Relaxed crystal structures

Ta7B2 (Pmmm), relaxed in r2SCAN:
{"group": "Pmmm", "cell": {"a": 3.207, "b": 3.291, "c": 25.673}, "sites": [["Ta", "1a", 0, 0, 0], ["Ta", "1d", 0.5, 0, 0.5], ["Ta", "2q", 0, 0, 0.1321], ["Ta", "2q", 0, 0, 0.2657], ["Ta", "2r", 0, 0.5, 0.4351], ["Ta", "2s", 0.5, 0, 0.3652], ["Ta", "2t", 0.5, 0.5, 0.0658], ["Ta", "2t", 0.5, 0.5, 0.1964], ["B", "2r", 0, 0.5, 0.3359], ["B", "2t", 0.5, 0.5, 0.2953]]}

Ta7B2 (P2/m), relaxed in r2SCAN:
{"group": "P2/m", "cell": {"a": 6.316, "b": 3.294, "c": 6.998, "beta": 109.19}, "sites": [["Ta", "2n", 0.4071, 0.5, 0.2696], ["Ta", "2n", 0.8979, 0.5, 0.1763], ["Ta", "1d", 0.5, 0, 0], ["Ta", "2m", 0.2233, 0, 0.4968], ["B", "2m", 0.1401, 0, 0.0917]]}

Ta7B2 (Pmc21), relaxed in r2SCAN:
{"group": "Pmc2_1", "cell": {"a": 3.306, "b": 51.926, "c": 6.303}, "sites": [["Ta", "2b", 0.5, 0.0086, 0.175], ["Ta", "2b", 0.5, 0.0506, 0.822], ["Ta", "2b", 0.5, 0.0678, 0.3219], ["Ta", "2b", 0.5, 0.1099, 0.6749], ["Ta", "2b", 0.5, 0.127, 0.1746], ["Ta", "2b", 0.5, 0.1693, 0.8215], ["Ta", "2b", 0.5, 0.1855, 0.3231], ["Ta", "2b", 0.5, 0.2297, 0.6666], ["Ta", "2b", 0.5, 0.2415, 0.1883], ["Ta", "2b", 0.5, 0.3035, 0.6787], ["Ta", "2b", 0.5, 0.3028, 0.1781], ["Ta", "2b", 0.5, 0.3688, 0.6796], ["Ta", "2b", 0.5, 0.3687, 0.1796], ["Ta", "2b", 0.5, 0.4344, 0.6798], ["Ta", "2b", 0.5, 0.4344, 0.1797], ["Ta", "2b", 0.5, 0.5, 0.1798], ["Ta", "2a", 0, 0.0296, 0.4983], ["Ta", "2a", 0, 0.0888, -0.0017], ["Ta", "2a", 0, 0.148, 0.4991], ["Ta", "2a", 0, 0.2073, -0.0041], ["Ta", "2a", 0, 0.2699, 0.44], ["Ta", "2a", 0, 0.2703, 0.915], ["Ta", "2a", 0, 0.3359, 0.4286], ["Ta", "2a", 0, 0.3358, 0.9312], ["Ta", "2a", 0, 0.4016, 0.4302], ["Ta", "2a", 0, 0.4016, 0.9294], ["Ta", "2a", 0, 0.4672, 0.4294], ["Ta", "2a", 0, 0.4672, 0.9301], ["B", "2a", 0, 0.0167, 0.8906], ["B", "2a", 0, 0.0425, 0.1062], ["B", "2a", 0, 0.076, 0.6058], ["B", "2a", 0, 0.1017, 0.3905], ["B", "2a", 0, 0.1353, 0.891], ["B", "2a", 0, 0.1609, 0.1058], ["B", "2a", 0, 0.1953, 0.6087], ["B", "2a", 0, 0.2196, 0.3943]]}

Ta7B2 (C2/m), relaxed in r2SCAN:
{"group": "C2/m", "cell": {"a": 10.217, "b": 3.238, "c": 9.228, "beta": 114.35}, "sites": [["Ta", "2a", 0, 0, 0], ["Ta", "4i", 0.7448, 0, 0.1253], ["Ta", "4i", 0.5069, 0, 0.2596], ["Ta", "4i", 0.8476, 0, 0.4613], ["B", "4i", 0.1843, 0, 0.2855]]}

Ta7B2 (Cmmm), relaxed in r2SCAN:
{"group": "Cmmm", "cell": {"a": 3.208, "b": 25.628, "c": 3.294}, "sites": [["Ta", "2a", 0, 0, 0], ["Ta", "4j", 0, 0.4336, 0.5], ["Ta", "4i", 0, 0.1307, 0], ["Ta", "4j", 0, 0.2998, 0.5], ["B", "4i", 0, 0.2296, 0]]}

Ta7B2 (Pmmn), relaxed in r2SCAN:
{"group": "Pmmn", "origin": 1, "cell": {"a": 3.212, "b": 3.293, "c": 25.552}, "sites": [["Ta", "2a", 0, 0, 0.0354], ["Ta", "2b", 0, 0.5, 0.8654], ["Ta", "2b", 0, 0.5, 0.2043], ["Ta", "2b", 0, 0.5, 0.7311], ["Ta", "2b", 0, 0.5, 0.3352], ["Ta", "2b", 0, 0.5, 0.5987], ["Ta", "2b", 0, 0.5, 0.4669], ["B", "2a", 0, 0, 0.9359], ["B", "2b", 0, 0.5, 0.1051]]}

Ta7B2 (Pmmn), relaxed in r2SCAN:
{"group": "Pmmn", "origin": 1, "cell": {"a": 3.208, "b": 3.294, "c": 102.513}, "sites": [["Ta", "2a", 0, 0, 0.008], ["Ta", "2a", 0, 0, 0.9747], ["Ta", "2a", 0, 0, 0.126], ["Ta", "2a", 0, 0, 0.8566], ["Ta", "2a", 0, 0, 0.1593], ["Ta", "2a", 0, 0, 0.8233], ["Ta", "2a", 0, 0, 0.2772], ["Ta", "2a", 0, 0, 0.7054], ["Ta", "2a", 0, 0, 0.3107], ["Ta", "2a", 0, 0, 0.6727], ["Ta", "2a", 0, 0, 0.3438], ["Ta", "2a", 0, 0, 0.6398], ["Ta", "2a", 0, 0, 0.3766], ["Ta", "2a", 0, 0, 0.6069], ["Ta", "2a", 0, 0, 0.4095], ["Ta", "2a", 0, 0, 0.574], ["Ta", "2a", 0, 0, 0.4424], ["Ta", "2a", 0, 0, 0.5411], ["Ta", "2a", 0, 0, 0.4753], ["Ta", "2a", 0, 0, 0.5082], ["Ta", "2b", 0, 0.5, 0.0503], ["Ta", "2b", 0, 0.5, 0.9323], ["Ta", "2b", 0, 0.5, 0.0836], ["Ta", "2b", 0, 0.5, 0.899], ["Ta", "2b", 0, 0.5, 0.2017], ["Ta", "2b", 0, 0.5, 0.781], ["Ta", "2b", 0, 0.5, 0.2349], ["Ta", "2b", 0, 0.5, 0.7477], ["B", "2a", 0, 0, 0.0328], ["B", "2a", 0, 0, 0.8814], ["B", "2a", 0, 0, 0.1841], ["B", "2a", 0, 0, 0.7302], ["B", "2b", 0, 0.5, 0.9571], ["B", "2b", 0, 0.5, 0.1084], ["B", "2b", 0, 0.5, 0.8058], ["B", "2b", 0, 0.5, 0.2597]]}

Ta7B2 (I-4m2), relaxed in r2SCAN:
{"group": "I-4m2", "cell": {"a": 3.251, "c": 51.294}, "sites": [["Ta", "4f", 0, 0.5, 0.0159], ["Ta", "4f", 0, 0.5, 0.9494], ["Ta", "4e", 0, 0, 0.1004], ["Ta", "4e", 0, 0, 0.3648], ["Ta", "4e", 0, 0, 0.1675], ["Ta", "4e", 0, 0, 0.2994], ["Ta", "4e", 0, 0, 0.2337], ["B", "4f", 0, 0.5, 0.0653], ["B", "4e", 0, 0, 0.4142]]}

Ta2B (I4/mcm), no spin, relaxed in r2SCAN:
{"group": "I4/mcm", "cell": {"a": 5.787, "c": 4.865}, "sites": [["Ta", "8h", 0.1667, 0.6667, 0], ["B", "4a", 0, 0, 0.25]]}

Ta7B2 (Pmc21), no spin, relaxed in r2SCAN:
{"group": "Pmc2_1", "cell": {"a": 3.305, "b": 25.969, "c": 6.316}, "sites": [["Ta", "2b", 0.5, 0.0169, 0.175], ["Ta", "2b", 0.5, 0.1016, 0.8221], ["Ta", "2b", 0.5, 0.1339, 0.3238], ["Ta", "2b", 0.5, 0.2224, 0.6672], ["Ta", "2b", 0.5, 0.2458, 0.1892], ["Ta", "2b", 0.5, 0.3695, 0.6795], ["Ta", "2b", 0.5, 0.3683, 0.1792], ["Ta", "2b", 0.5, 0.4997, 0.1811], ["Ta", "2a", 0, 0.0591, 0.4997], ["Ta", "2a", 0, 0.1775, 0.9965], ["Ta", "2a", 0, 0.3026, 0.4406], ["Ta", "2a", 0, 0.3034, 0.9156], ["Ta", "2a", 0, 0.4344, 0.4299], ["Ta", "2a", 0, 0.4341, 0.9331], ["B", "2a", 0, 0.0337, 0.8916], ["B", "2a", 0, 0.0848, 0.106], ["B", "2a", 0, 0.1536, 0.6094], ["B", "2a", 0, 0.2022, 0.3952]]}
